Relaxed crystal structures

YNi4Sb2 (P42/mnm), relaxed in r2SCAN:
{"group": "P4_2/mnm", "cell": {"a": 7.498, "c": 4.007}, "sites": [["Y", "2a", 0, 0, 0], ["Ni", "8i", 0.1373, 0.5919, 0], ["Sb", "4f", 0.2824, 0.2824, 0]]}

ScNi4Sb2 (P42/mnm), relaxed in r2SCAN:
{"group": "P4_2/mnm", "cell": {"a": 7.234, "c": 4.078}, "sites": [["Sc", "2a", 0, 0, 0], ["Ni", "8i", 0.1306, 0.6046, 0], ["Sb", "4f", 0.2867, 0.2867, 0]]}

ScNi4P2 (P42/mnm), relaxed in LDA:
{"group": "P4_2/mnm", "cell": {"a": 6.8, "c": 3.489}, "sites": [["Sc", "2a", 0, 0, 0], ["Ni", "8i", 0.1661, 0.5831, 0], ["P", "4f", 0.2794, 0.2794, 0]]}

YNi4As2 (P42/mnm), relaxed in LDA:
{"group": "P4_2/mnm", "cell": {"a": 7.081, "c": 3.689}, "sites": [["Y", "2a", 0, 0, 0], ["Ni", "8i", 0.153, 0.5886, 0], ["As", "4f", 0.2817, 0.2817, 0]]}
